Relaxed point defects in Cd5Se4S (P3m1)

Each is one defect in a periodic cell, named by the atoms that it adds and removes. Nearby atoms may have rearranged, and its site needn't be the most stable one. Unless it was free, the lattice is the bulk crystal's, which may come from another functional.

One S vacancy (Cd40S7Se32, charge +2), relaxed in r2SCAN+rVV10:
79
Lattice="8.5622 0 0 4.2811 7.4151 0 0 0 34.9162" pbc="T T T"
S 4.301 2.446 0.811
S 6.494 6.226 0.811
S 10.684 6.217 0.812
Cd 4.215 2.416 3.4
Cd 10.618 6.134 3.396
Cd 6.449 6.18 3.378
Se 10.671 3.684 4.236
Se 6.293 3.751 4.273
Se 4.258 7.244 4.281
Se 8.552 7.408 4.278
Cd 8.449 2.378 4.424
Cd 4.339 0.05 6.99
Cd 2.239 3.777 6.966
Cd 6.38 3.797 7.009
Cd 4.327 7.345 7.019
S 8.572 2.481 7.411
S 4.297 2.487 7.648
S 6.485 6.221 7.649
S 10.711 6.198 7.648
Cd 8.524 2.438 10.062
Cd 4.236 2.428 10.228
Cd 6.383 6.142 10.231
Cd 10.654 6.141 10.229
Se 8.533 0.009 10.983
Se 6.422 3.663 10.986
Se 10.649 3.666 10.998
Se 8.534 7.389 11.056
Cd 4.335 0.049 13.719
Cd 0.055 0.064 13.659
Cd 2.178 3.746 13.67
Cd 6.49 3.749 13.662
Se 4.321 2.522 14.517
Se 8.599 2.504 14.549
Se 6.448 6.207 14.518
Se 10.755 6.207 14.516
Cd 4.235 2.435 17.162
Cd 8.514 2.429 17.194
Cd 6.376 6.139 17.163
Cd 10.661 6.137 17.16
Se 10.676 3.683 18.048
Se 8.536 7.39 18.036
Se 6.388 3.685 18.051
Se 12.815 7.382 18.052
Cd 0.066 0.053 20.669
Cd 4.347 0.056 20.656
Cd 2.211 3.767 20.665
Cd 6.485 3.766 20.667
Se 4.329 2.509 21.572
Se 8.611 2.513 21.562
Se 6.472 6.221 21.574
Se 10.748 6.221 21.573
Cd 4.21 2.414 24.166
Cd 8.489 2.416 24.154
Cd 6.348 6.123 24.168
Cd 10.63 6.125 24.167
Se 6.373 3.667 25.099
Se 10.649 3.667 25.096
Se 8.51 7.376 25.101
Se 12.792 7.381 25.1
Cd 0.087 0.078 27.674
Cd 4.371 0.075 27.676
Cd 2.224 3.78 27.669
Cd 6.51 3.778 27.674
Se 4.343 2.531 28.635
Se 6.484 6.233 28.629
Se 10.77 6.231 28.635
Se 8.626 2.526 28.666
Cd 4.196 2.409 31.196
Cd 8.492 2.418 31.225
Cd 6.364 6.131 31.191
Cd 10.615 6.117 31.195
Se 6.376 3.671 32.219
Se 10.647 3.668 32.243
Se 8.515 7.381 32.186
Se 12.794 7.381 32.215
Cd 2.558 3.956 34.734
Cd 6.059 3.965 34.732
Cd 4.316 6.982 34.731
Cd 4.334 0.041 34.753

One S vacancy (Cd40S7Se32, charge -2), relaxed in r2SCAN+rVV10:
79
Lattice="8.5622 0 0 4.2811 7.4151 0 0 0 34.9162" pbc="T T T"
Cd 0.067 0.039 0.097
Cd 4.32 0.034 0.145
Cd 2.21 3.76 0.125
Cd 6.474 3.769 0.089
S 4.333 2.505 0.832
S 8.596 2.504 0.804
S 10.75 6.219 0.826
S 6.442 6.199 0.885
Cd 8.474 2.414 3.34
Cd 4.329 2.462 3.398
Cd 10.741 6.194 3.39
Cd 6.338 6.116 3.458
Se 2.128 3.687 4.195
Se 8.551 7.388 4.204
Se 8.561 0.033 4.412
Se 6.453 3.68 4.431
Cd 2.524 3.92 6.788
Cd 8.516 7.376 6.884
Cd 8.656 0.431 7.126
Cd 6.824 3.594 7.159
S 6.382 6.158 7.504
S 10.743 6.263 7.547
S 4.38 2.449 7.558
Cd 8.438 2.401 9.179
Cd 6.22 6.04 10.026
Cd 4.186 2.405 10.103
Cd 10.648 6.104 10.086
Se 10.483 3.57 10.772
Se 8.467 0.115 10.873
Se 6.461 3.537 10.871
Se 8.442 7.309 10.93
Cd 10.65 3.701 13.388
Cd 4.313 0.04 13.535
Cd 8.584 0.065 13.475
Cd 6.447 3.739 13.467
Se 4.243 2.524 14.413
Se 10.719 6.148 14.414
Se 6.412 6.194 14.449
Se 8.543 2.495 14.502
Cd 4.2 2.431 17.035
Cd 10.64 6.114 17.038
Cd 8.496 2.419 17.116
Cd 6.354 6.134 17.067
Se 6.359 3.676 18.016
Se 10.659 3.677 18.034
Se 8.526 7.388 17.99
Se 12.788 7.368 18.026
Cd 4.324 0.034 20.626
Cd 6.456 3.746 20.647
Cd 0.044 0.037 20.658
Cd 2.189 3.754 20.666
Se 4.305 2.484 21.59
Se 8.584 2.499 21.587
Se 6.451 6.202 21.588
Se 10.723 6.211 21.596
Cd 4.237 2.429 24.237
Cd 8.516 2.431 24.234
Cd 6.378 6.138 24.236
Cd 10.656 6.14 24.241
Se 6.394 3.682 25.178
Se 10.676 3.682 25.175
Se 8.534 7.39 25.18
Se 12.817 7.391 25.176
Cd 0.05 0.049 27.83
Cd 4.339 0.05 27.832
Cd 2.195 3.755 27.828
Cd 6.475 3.752 27.833
Se 4.315 2.504 28.77
Se 8.6 2.505 28.765
Se 6.458 6.213 28.758
Se 10.738 6.21 28.771
Cd 4.231 2.425 31.431
Cd 8.522 2.434 31.426
Cd 6.385 6.147 31.415
Cd 10.65 6.139 31.432
Se 6.394 3.688 32.336
Se 12.82 7.389 32.341
Se 10.676 3.684 32.363
Se 8.533 7.39 32.376

One S vacancy (Cd40S7Se32, charge +1, atomic moments summing to 0.3 μB), relaxed in r2SCAN+rVV10:
79
Lattice="8.5622 0 0 4.2811 7.4151 0 0 0 34.9162" pbc="T T T"
S 4.274 2.493 0.742
S 6.484 6.216 0.739
S 10.706 6.169 0.739
Cd 4.203 2.409 3.279
Cd 10.611 6.128 3.272
Cd 6.474 6.185 3.257
Cd 8.437 2.368 3.943
Se 10.658 3.677 4.192
Se 6.296 3.751 4.21
Se 4.266 7.244 4.212
Se 8.564 7.413 4.248
Cd 4.334 0.044 6.93
Cd 2.208 3.76 6.878
Cd 6.421 3.773 6.909
Cd 4.327 7.393 6.912
S 8.576 2.482 7.46
S 4.299 2.497 7.589
S 6.466 6.21 7.594
S 10.724 6.194 7.59
Cd 8.523 2.438 10.039
Cd 4.233 2.432 10.149
Cd 6.374 6.14 10.155
Cd 10.657 6.138 10.15
Se 8.53 0 10.977
Se 6.411 3.669 10.977
Se 10.658 3.673 10.989
Se 8.533 7.389 11.01
Cd 0.058 0.064 13.636
Cd 2.184 3.753 13.648
Cd 6.485 3.758 13.636
Cd 4.342 0.055 13.668
Se 4.321 2.52 14.521
Se 8.597 2.51 14.542
Se 6.457 6.216 14.518
Se 10.752 6.214 14.522
Cd 4.237 2.439 17.167
Cd 8.515 2.432 17.189
Cd 6.377 6.14 17.163
Cd 10.662 6.141 17.168
Se 6.392 3.688 18.073
Se 10.677 3.686 18.07
Se 8.536 7.394 18.058
Se 12.819 7.388 18.073
Cd 0.061 0.055 20.704
Cd 4.343 0.057 20.69
Cd 2.206 3.765 20.702
Cd 6.483 3.765 20.704
Se 4.325 2.51 21.607
Se 8.607 2.513 21.604
Se 6.468 6.222 21.605
Se 10.743 6.221 21.605
Cd 4.218 2.423 24.223
Cd 8.5 2.425 24.22
Cd 6.363 6.135 24.22
Cd 10.636 6.137 24.221
Se 6.379 3.679 25.139
Se 10.66 3.68 25.139
Se 12.801 7.383 25.139
Se 8.519 7.386 25.152
Cd 0.065 0.044 27.742
Cd 2.204 3.761 27.743
Cd 6.485 3.766 27.743
Cd 4.35 0.056 27.758
Se 4.326 2.516 28.683
Se 8.604 2.503 28.676
Se 6.469 6.218 28.686
Se 10.75 6.213 28.687
Cd 4.233 2.44 31.285
Cd 8.537 2.448 31.276
Cd 6.387 6.146 31.289
Cd 10.659 6.131 31.288
Se 8.546 7.4 32.225
Se 12.82 7.407 32.249
Se 6.409 3.683 32.255
Se 10.681 3.685 32.281
Cd 4.346 0.052 34.824
Cd 6.322 3.8 34.85
Cd 4.307 7.259 34.837
Cd 10.686 3.703 34.908

One S vacancy (Cd40S7Se32, charge -1, atomic moments summing to 0.5 μB), relaxed in r2SCAN+rVV10:
79
Lattice="8.5622 0 0 4.2811 7.4151 0 0 0 34.9162" pbc="T T T"
Cd 0.071 0.039 0.087
Cd 4.323 0.035 0.142
Cd 2.214 3.76 0.118
Cd 6.479 3.768 0.084
S 4.337 2.505 0.823
S 8.601 2.503 0.797
S 10.754 6.219 0.819
S 6.444 6.199 0.876
Cd 8.491 2.421 3.341
Cd 4.334 2.467 3.396
Cd 10.743 6.201 3.392
Cd 6.348 6.121 3.462
Se 2.139 3.695 4.194
Se 8.556 7.396 4.2
Se 8.567 0.038 4.409
Se 6.462 3.679 4.417
Cd 2.549 3.942 6.787
Cd 8.506 7.379 6.881
Cd 8.638 0.413 7.134
Cd 6.818 3.575 7.149
S 6.377 6.15 7.509
S 4.384 2.448 7.559
S 10.734 6.274 7.556
Cd 8.422 2.39 9.206
Cd 6.228 6.05 10.037
Cd 4.18 2.405 10.109
Cd 10.64 6.093 10.102
Se 10.478 3.562 10.781
Se 8.461 0.112 10.861
Se 6.451 3.547 10.871
Se 8.443 7.314 10.939
Cd 10.65 3.701 13.397
Cd 4.311 0.037 13.546
Cd 8.58 0.064 13.466
Cd 6.451 3.735 13.471
Se 4.246 2.523 14.422
Se 10.722 6.15 14.421
Se 8.544 2.488 14.507
Se 6.405 6.193 14.451
Cd 4.196 2.428 17.041
Cd 10.635 6.111 17.04
Cd 8.489 2.415 17.118
Cd 6.347 6.127 17.064
Se 6.354 3.673 18.03
Se 10.653 3.673 18.042
Se 8.519 7.383 18.001
Se 12.784 7.364 18.036
Cd 4.325 0.038 20.627
Cd 0.044 0.039 20.658
Cd 6.459 3.747 20.652
Cd 2.19 3.754 20.663
Se 4.306 2.487 21.6
Se 8.586 2.499 21.596
Se 6.451 6.204 21.596
Se 10.722 6.21 21.601
Cd 4.234 2.428 24.238
Cd 8.513 2.43 24.235
Cd 6.375 6.137 24.236
Cd 10.654 6.139 24.239
Se 6.391 3.682 25.177
Se 10.674 3.682 25.174
Se 8.532 7.389 25.178
Se 12.815 7.39 25.175
Cd 0.05 0.047 27.828
Cd 4.337 0.048 27.827
Cd 2.194 3.755 27.826
Cd 6.473 3.752 27.829
Se 6.457 6.212 28.749
Se 4.314 2.502 28.761
Se 8.598 2.504 28.755
Se 10.737 6.209 28.761
Cd 4.236 2.428 31.426
Cd 8.527 2.438 31.42
Cd 6.389 6.149 31.41
Cd 10.654 6.143 31.426
Se 6.399 3.691 32.325
Se 12.824 7.393 32.327
Se 10.682 3.688 32.35
Se 8.536 7.392 32.366

One Se vacancy (Cd40S8Se31, charge +2), relaxed in r2SCAN+rVV10:
79
Lattice="8.5622 0 0 4.2811 7.4151 0 0 0 34.9162" pbc="T T T"
Cd 2.24 3.774 0.135
Cd 4.339 0.044 0.165
Cd 6.38 3.793 0.2
Cd 4.326 7.345 0.21
S 8.574 2.479 0.592
S 4.295 2.481 0.82
S 6.486 6.219 0.828
S 10.709 6.192 0.822
Cd 8.519 2.436 3.243
Cd 4.227 2.423 3.401
Cd 6.377 6.139 3.41
Cd 10.645 6.135 3.404
Se 8.524 0.004 4.159
Se 6.412 3.659 4.163
Se 10.644 3.662 4.179
Se 8.528 7.386 4.231
Cd 0.048 0.053 6.848
Cd 4.331 0.043 6.902
Cd 2.176 3.741 6.864
Cd 6.479 3.744 6.852
S 4.312 2.509 7.518
S 8.59 2.496 7.538
S 6.443 6.201 7.514
S 10.743 6.201 7.516
Cd 4.232 2.434 10.062
Cd 8.509 2.425 10.081
Cd 6.369 6.134 10.057
Cd 10.659 6.133 10.06
Se 8.53 7.386 10.936
Se 6.386 3.681 10.954
Se 10.669 3.678 10.951
Se 12.812 7.381 10.955
Cd 0.065 0.053 13.576
Cd 4.345 0.057 13.561
Cd 2.209 3.767 13.573
Cd 6.482 3.768 13.575
Se 4.327 2.51 14.481
Se 8.609 2.514 14.471
Se 6.471 6.223 14.486
Se 10.746 6.222 14.483
Cd 4.22 2.414 17.081
Cd 8.5 2.417 17.066
Cd 6.357 6.124 17.086
Cd 10.64 6.125 17.082
Se 6.384 3.667 18.014
Se 10.659 3.668 18.009
Se 8.52 7.377 18.016
Se 12.8 7.384 18.014
Cd 0.09 0.091 20.588
Cd 4.378 0.084 20.591
Cd 2.228 3.784 20.58
Cd 6.519 3.785 20.587
Se 4.349 2.541 21.545
Se 6.488 6.241 21.533
Se 10.777 6.235 21.543
Se 8.632 2.536 21.585
Cd 4.191 2.415 24.104
Cd 8.493 2.418 24.142
Cd 6.364 6.123 24.091
Cd 10.622 6.1 24.101
Se 6.374 3.67 25.128
Se 8.519 7.378 25.069
Se 12.797 7.377 25.116
Se 10.647 3.663 25.173
Cd 4.33 0.043 27.625
Cd 6.091 3.965 27.643
Cd 4.32 7.019 27.636
Cd 2.553 3.954 27.667
Se 4.324 2.426 28.806
Se 6.512 6.25 28.806
Se 10.675 6.247 28.805
Cd 4.224 2.42 31.508
Cd 10.635 6.136 31.501
Cd 6.452 6.181 31.482
Se 10.671 3.681 32.322
Se 6.297 3.755 32.378
Se 4.267 7.247 32.387
Se 8.561 7.407 32.371
Cd 8.448 2.377 32.503

One Se vacancy (Cd40S8Se31, charge -2), loosely relaxed in r2SCAN+rVV10:
79
Lattice="8.5622 0 0 4.2811 7.4151 0 0 0 34.9162" pbc="T T T"
Cd 4.319 0.036 0.002
Cd 6.457 3.744 0
S 4.297 2.49 0.755
S 8.58 2.493 0.753
S 6.437 6.202 0.754
S 10.719 6.198 0.758
Cd 4.231 2.416 3.299
Cd 8.519 2.422 3.301
Cd 10.65 6.14 3.306
Cd 6.375 6.151 3.302
Se 6.388 3.68 4.203
Se 10.674 3.677 4.225
Se 12.808 7.384 4.241
Se 8.53 7.386 4.258
Cd 0.025 0.005 6.925
Cd 4.316 0.023 6.946
Cd 2.184 3.719 6.897
Cd 6.443 3.721 6.869
S 8.569 2.478 7.592
S 6.433 6.165 7.622
S 10.713 6.164 7.642
S 4.3 2.482 7.657
Cd 4.258 2.437 10.24
Cd 8.495 2.456 10.152
Cd 6.376 6.071 10.192
Cd 10.633 6.073 10.223
Se 12.805 7.381 10.994
Se 2.093 3.626 11.149
Se 8.515 7.363 11.064
Se 6.412 3.656 11.201
Cd 4.3 7.373 13.651
Cd 8.569 7.365 13.767
Cd 2.095 3.594 13.882
Cd 6.551 3.701 13.962
Se 4.321 2.423 14.609
Se 10.72 6.111 14.57
Se 6.398 6.199 14.701
Se 8.574 2.288 14.889
Cd 4.372 2.25 17.33
Cd 11.066 6.133 17.296
Cd 5.439 6.182 17.309
Cd 8.527 1.993 17.718
Se 8.608 7.117 17.92
Se 2.18 3.558 18.029
Se 6.461 3.73 17.953
Cd 8.546 0.294 19.94
Cd 4.358 0.056 20.508
Cd 2.261 3.805 20.645
Cd 6.579 3.89 20.567
Se 10.874 6.34 21.402
Se 6.315 6.425 21.361
Se 4.425 2.521 21.509
Se 8.651 2.571 21.569
Cd 6.323 6.244 23.968
Cd 10.737 6.226 24.006
Cd 4.254 2.459 24.107
Cd 8.512 2.554 24.153
Se 8.552 7.387 25.007
Se 8.549 0.083 25.107
Se 6.371 3.816 25.077
Se 10.72 3.782 25.069
Cd 4.339 0.063 27.626
Cd 0.056 0.091 27.722
Cd 2.227 3.809 27.685
Cd 6.478 3.821 27.695
Se 4.334 2.513 28.641
Se 8.609 2.566 28.661
Se 6.468 6.268 28.685
Se 10.734 6.258 28.675
Cd 4.241 2.441 31.273
Cd 8.518 2.459 31.296
Cd 6.384 6.159 31.316
Cd 10.657 6.155 31.308
Se 6.39 3.698 32.257
Se 10.687 3.694 32.252
Se 8.54 7.412 32.264
Se 12.816 7.414 32.254
Cd 0.035 0.038 34.912
Cd 2.179 3.743 34.911

One Se vacancy (Cd40S8Se31, charge +1, atomic moments summing to 0.3 μB), relaxed in r2SCAN+rVV10:
79
Lattice="8.5622 0 0 4.2811 7.4151 0 0 0 34.9162" pbc="T T T"
Cd 4.33 0.038 0.094
Cd 2.207 3.753 0.058
Cd 6.402 3.771 0.095
Cd 4.321 7.372 0.104
S 8.566 2.473 0.632
S 4.29 2.485 0.778
S 6.465 6.204 0.785
S 10.712 6.183 0.778
Cd 8.51 2.428 3.224
Cd 4.221 2.421 3.338
Cd 6.364 6.129 3.346
Cd 10.643 6.127 3.338
Se 6.399 3.658 4.163
Se 10.645 3.662 4.174
Se 8.522 7.38 4.198
Se 12.799 7.405 4.159
Cd 0.048 0.05 6.828
Cd 2.182 3.746 6.842
Cd 6.477 3.745 6.831
Cd 4.329 0.042 6.859
S 4.311 2.504 7.529
S 8.591 2.496 7.542
S 6.445 6.202 7.525
S 10.738 6.203 7.529
Cd 4.235 2.435 10.072
Cd 8.513 2.428 10.084
Cd 6.371 6.136 10.068
Cd 10.662 6.136 10.072
Se 6.391 3.684 10.978
Se 10.673 3.681 10.975
Se 8.533 7.388 10.961
Se 12.815 7.386 10.981
Cd 0.065 0.058 13.614
Cd 4.345 0.057 13.594
Cd 2.206 3.766 13.609
Cd 6.485 3.765 13.612
Se 4.327 2.51 14.511
Se 8.61 2.515 14.515
Se 6.471 6.222 14.512
Se 10.746 6.223 14.511
Cd 4.233 2.427 17.13
Cd 8.515 2.43 17.136
Cd 6.379 6.14 17.132
Cd 10.651 6.138 17.131
Se 6.391 3.683 18.046
Se 10.675 3.682 18.048
Se 12.814 7.387 18.045
Se 8.534 7.391 18.058
Cd 0.077 0.06 20.649
Cd 4.362 0.069 20.664
Cd 2.22 3.775 20.653
Cd 6.494 3.779 20.65
Se 4.339 2.526 21.594
Se 8.616 2.52 21.574
Se 6.479 6.23 21.591
Se 10.763 6.226 21.593
Cd 4.232 2.437 24.196
Cd 8.536 2.45 24.168
Cd 6.378 6.142 24.193
Cd 10.655 6.136 24.195
Se 8.538 0.002 25.148
Se 8.539 7.396 25.136
Se 6.415 3.68 25.154
Se 10.673 3.684 25.175
Cd 4.364 0.065 27.733
Cd 4.327 7.38 27.741
Cd 10.616 3.67 27.797
Cd 6.424 3.778 27.752
Se 4.286 2.525 28.705
Se 6.491 6.232 28.723
Se 10.735 6.171 28.709
Cd 4.213 2.406 31.351
Cd 10.611 6.13 31.353
Cd 6.466 6.186 31.351
Cd 8.442 2.37 32.13
Se 10.671 3.679 32.28
Se 6.293 3.752 32.309
Se 4.261 7.237 32.317
Se 8.563 7.413 32.334

One Se vacancy (Cd40S8Se31, charge -1, atomic moments summing to 0.5 μB), relaxed in r2SCAN+rVV10:
79
Lattice="8.5622 0 0 4.2811 7.4151 0 0 0 34.9162" pbc="T T T"
S 4.302 2.494 0.737
S 8.584 2.494 0.733
S 6.444 6.201 0.733
S 10.722 6.201 0.735
Cd 4.22 2.422 3.286
Cd 8.51 2.422 3.286
Cd 6.366 6.135 3.284
Cd 10.643 6.129 3.287
Se 6.382 3.674 4.205
Se 10.664 3.674 4.227
Se 8.523 7.383 4.225
Se 12.802 7.38 4.216
Cd 0.013 0.006 6.891
Cd 4.304 0.017 6.9
Cd 2.169 3.715 6.904
Cd 6.439 3.714 6.874
S 8.558 2.465 7.621
S 6.421 6.168 7.618
S 10.7 6.17 7.646
S 4.291 2.469 7.66
Cd 4.239 2.403 10.228
Cd 8.465 2.403 10.175
Cd 6.348 6.072 10.169
Cd 10.606 6.081 10.208
Se 10.633 3.617 11.11
Se 8.482 7.343 11.112
Se 12.783 7.345 11.074
Se 6.386 3.656 11.196
Cd 0.034 0.006 13.715
Cd 10.62 3.615 13.787
Cd 8.458 7.374 13.789
Cd 6.505 3.748 13.897
Se 4.279 2.456 14.571
Se 10.663 6.136 14.558
Se 8.536 2.36 14.872
Se 6.331 6.193 14.869
Cd 10.325 5.932 17.149
Cd 4.433 2.531 17.225
Cd 8.545 1.904 17.594
Cd 5.91 6.431 17.591
Se 6.589 3.8 17.965
Se 4.187 0.038 18.08
Se 2.155 3.57 18.086
Cd 0.201 0.113 19.877
Cd 6.614 3.835 20.59
Cd 4.423 0.092 20.726
Cd 2.244 3.822 20.726
Se 8.683 2.398 21.448
Se 10.962 6.35 21.404
Se 6.432 6.336 21.458
Se 4.43 2.589 21.566
Cd 10.746 6.211 24.021
Cd 8.545 2.434 24.059
Cd 6.377 6.189 24.071
Cd 4.273 2.471 24.178
Se 10.686 3.756 25.023
Se 8.588 7.392 25.03
Se 0.013 0.019 25.11
Se 6.457 3.735 25.063
Cd 0.083 0.089 27.73
Cd 4.368 0.072 27.661
Cd 2.208 3.808 27.652
Cd 6.505 3.796 27.688
Se 4.328 2.537 28.608
Se 8.627 2.552 28.656
Se 6.492 6.247 28.655
Se 10.759 6.245 28.654
Cd 4.245 2.457 31.25
Cd 8.528 2.457 31.294
Cd 6.388 6.162 31.293
Cd 10.656 6.158 31.293
Se 4.261 0.011 32.232
Se 6.397 3.702 32.23
Se 10.693 3.701 32.234
Se 12.821 7.411 32.231
Cd 0.042 0.038 34.891
Cd 4.323 0.041 34.892
Cd 2.184 3.746 34.893
Cd 6.462 3.745 34.891

One Cd vacancy (Cd39S8Se32, charge -2), relaxed in r2SCAN+rVV10:
79
Lattice="8.5622 0 0 4.2811 7.4151 0 0 0 34.9162" pbc="T T T"
S 4.312 2.492 0.74
S 8.593 2.491 0.739
S 6.452 6.2 0.739
S 10.732 6.199 0.737
Cd 4.224 2.426 3.271
Cd 8.505 2.424 3.27
Cd 6.363 6.134 3.27
Cd 10.646 6.134 3.268
Se 6.384 3.678 4.204
Se 10.664 3.678 4.204
Se 8.524 7.385 4.204
Se 12.805 7.385 4.209
Cd 0.045 0.041 6.881
Cd 4.327 0.041 6.873
Cd 2.185 3.75 6.873
Cd 6.469 3.75 6.874
S 4.307 2.497 7.583
S 8.589 2.498 7.59
S 6.449 6.204 7.59
S 10.726 6.203 7.592
Cd 4.242 2.437 10.161
Cd 8.523 2.44 10.172
Cd 6.387 6.142 10.171
Cd 10.653 6.138 10.174
Se 12.817 7.391 11.03
Se 6.396 3.685 11.051
Se 10.682 3.682 11.055
Se 8.537 7.4 11.056
Cd 0.044 0.038 13.743
Cd 4.325 0.059 13.778
Cd 2.198 3.739 13.777
Cd 6.465 3.745 13.774
Se 8.596 2.492 14.599
Se 6.45 6.211 14.597
Se 10.734 6.208 14.59
Se 4.319 2.505 14.658
Cd 8.524 2.328 17.343
Cd 6.289 6.196 17.341
Cd 10.77 6.203 17.334
Cd 4.26 2.447 17.438
Se 6.443 3.711 18.146
Se 10.653 3.709 18.116
Se 8.546 7.358 18.112
Se 12.82 7.391 18.36
Cd 10.623 3.774 20.869
Cd 6.702 3.873 20.897
Cd 8.577 7.354 20.866
Se 8.63 2.169 21.431
Se 6.215 6.391 21.442
Se 4.363 2.54 21.507
Se 10.859 6.284 21.493
Cd 8.498 2.362 23.984
Cd 6.329 6.137 23.989
Cd 10.583 6.091 24.025
Cd 4.224 2.419 24.087
Se 10.637 3.644 25.087
Se 6.409 3.68 25.055
Se 12.763 7.343 25.095
Se 8.491 7.372 25.092
Cd 0.078 0.06 27.649
Cd 6.51 3.775 27.63
Cd 4.355 0.061 27.663
Cd 2.212 3.768 27.657
Se 4.341 2.521 28.657
Se 8.61 2.509 28.67
Se 6.472 6.216 28.67
Se 10.753 6.218 28.671
Cd 4.221 2.418 31.247
Cd 8.497 2.412 31.258
Cd 6.357 6.119 31.259
Cd 10.633 6.118 31.259
Se 6.381 3.667 32.249
Se 10.663 3.664 32.245
Se 8.519 7.381 32.244
Se 12.799 7.373 32.245
Cd 0.055 0.039 34.863
Cd 4.336 0.041 34.862
Cd 2.196 3.746 34.864
Cd 6.477 3.747 34.867

One Cd vacancy (Cd39S8Se32, charge -1, atomic moments summing to 0.7 μB), relaxed in r2SCAN+rVV10:
79
Lattice="8.5622 0 0 4.2811 7.4151 0 0 0 34.9162" pbc="T T T"
S 4.306 2.488 0.734
S 8.587 2.488 0.734
S 6.446 6.196 0.733
S 10.727 6.196 0.732
Cd 4.223 2.426 3.269
Cd 8.504 2.424 3.27
Cd 6.362 6.134 3.269
Cd 10.645 6.134 3.268
Se 6.383 3.678 4.197
Se 10.664 3.678 4.196
Se 8.523 7.385 4.197
Se 12.804 7.385 4.202
Cd 0.046 0.041 6.865
Cd 4.328 0.043 6.857
Cd 2.188 3.751 6.857
Cd 6.469 3.75 6.857
S 4.308 2.497 7.588
S 8.589 2.499 7.584
S 6.45 6.204 7.586
S 10.726 6.203 7.59
Cd 4.244 2.437 10.148
Cd 8.526 2.444 10.146
Cd 6.391 6.14 10.148
Cd 10.651 6.137 10.152
Se 12.819 7.392 11.02
Se 6.401 3.686 11.06
Se 10.683 3.682 11.064
Se 8.537 7.399 11.066
Cd 0.05 0.044 13.691
Cd 6.484 3.754 13.745
Cd 4.322 0.059 13.752
Cd 2.194 3.742 13.75
Se 4.326 2.513 14.64
Se 8.599 2.484 14.621
Se 6.443 6.217 14.615
Se 10.74 6.214 14.589
Cd 8.505 2.277 17.312
Cd 4.274 2.462 17.347
Cd 6.24 6.194 17.305
Cd 10.785 6.21 17.277
Se 6.451 3.711 18.147
Se 10.653 3.701 18.072
Se 8.539 7.37 18.062
Se 12.806 7.375 18.452
Cd 4.306 0.05 20.72
Cd 10.69 3.741 20.738
Cd 6.704 3.86 20.839
Se 8.649 2.203 21.457
Se 4.369 2.561 21.547
Se 10.756 6.238 21.539
Se 6.286 6.375 21.471
Cd 8.495 2.386 24.033
Cd 6.334 6.127 24.05
Cd 10.626 6.116 24.139
Cd 4.224 2.42 24.154
Se 10.635 3.648 25.095
Se 6.403 3.676 25.075
Se 8.491 7.367 25.097
Se 12.787 7.365 25.111
Cd 0.061 0.045 27.705
Cd 4.34 0.05 27.703
Cd 2.199 3.752 27.699
Cd 6.494 3.76 27.684
Se 4.329 2.509 28.66
Se 8.601 2.499 28.671
Se 6.463 6.207 28.67
Se 10.739 6.206 28.668
Cd 4.225 2.421 31.279
Cd 8.504 2.417 31.287
Cd 6.363 6.124 31.287
Cd 10.641 6.122 31.286
Se 6.384 3.67 32.246
Se 10.666 3.668 32.244
Se 8.523 7.382 32.243
Se 12.803 7.376 32.243
Cd 0.047 0.035 34.88
Cd 4.328 0.036 34.88
Cd 2.188 3.742 34.882
Cd 6.469 3.742 34.883

One interstitial S atom (Cd40S9Se32, charge -2), loosely relaxed in r2SCAN+rVV10:
81
Lattice="8.5622 0 0 4.2811 7.4151 0 0 0 34.9162" pbc="T T T"
Cd 6.47 3.741 0.019
Cd 0.055 0.038 0.055
Cd 4.32 0.033 0.056
Cd 2.184 3.735 0.06
S 4.317 2.493 0.747
S 10.732 6.199 0.72
S 8.577 2.492 0.764
S 6.446 6.183 0.765
Cd 8.456 2.449 3.32
Cd 4.277 2.453 3.302
Cd 6.369 6.066 3.321
Cd 10.667 6.146 3.267
Se 10.668 3.679 4.089
Se 8.528 7.382 4.097
Se 12.82 7.384 4.137
Se 6.381 3.667 4.327
Cd 0.047 0.035 6.814
Cd 4.333 0.03 6.768
Cd 2.184 3.755 6.76
Cd 6.454 3.735 7.12
S 4.235 2.454 7.459
S 8.652 2.473 7.468
S 10.729 6.199 7.462
S 6.462 6.261 7.475
Cd 10.691 6.157 10.036
Cd 4.086 2.344 10.068
Cd 8.67 2.359 10.079
Cd 6.389 6.3 10.092
Se 6.388 3.672 10.233
Se 10.684 3.741 11.036
Se 8.591 7.367 11.032
Se 12.797 7.38 11.036
Cd 6.303 3.616 12.842
Cd 4.236 0.004 13.834
Cd 10.687 3.695 13.827
Cd 0.267 0.154 13.907
Se 6.471 5.823 14.134
Se 8.299 2.691 14.164
Se 4.444 2.57 14.27
Se 10.782 6.235 14.613
S 2.04 1.159 15.894
Cd 8.607 2.325 17.018
Cd 6.326 6.268 17.011
Cd 4.058 2.32 17.073
Cd 10.576 6.078 17.263
Se 6.372 3.673 17.806
Se 12.676 7.31 18.237
Se 10.633 3.695 18.304
Se 8.536 7.331 18.291
Cd 6.467 3.756 20.402
Cd 4.387 0.041 20.834
Cd 0.06 0.064 20.768
Cd 10.767 3.849 20.845
Se 8.54 2.563 21.641
Se 6.464 6.14 21.637
Se 4.367 2.549 21.675
Se 10.774 6.262 21.872
Cd 4.228 2.418 24.246
Cd 8.428 2.401 24.213
Cd 6.311 6.08 24.211
Cd 10.593 6.091 24.429
Se 10.627 3.594 25.238
Se 8.443 7.383 25.238
Se 12.796 7.378 25.238
Se 6.361 3.666 25.266
Cd 0.072 0.066 27.827
Cd 4.329 0.068 27.828
Cd 2.203 3.749 27.827
Cd 6.491 3.773 27.857
Se 4.325 2.515 28.785
Se 8.605 2.51 28.79
Se 6.46 6.226 28.789
Se 10.739 6.216 28.751
Cd 4.202 2.411 31.401
Cd 8.502 2.415 31.404
Cd 6.354 6.132 31.403
Cd 10.637 6.125 31.374
Se 6.371 3.668 32.297
Se 10.654 3.677 32.323
Se 8.519 7.372 32.321
Se 12.792 7.376 32.32
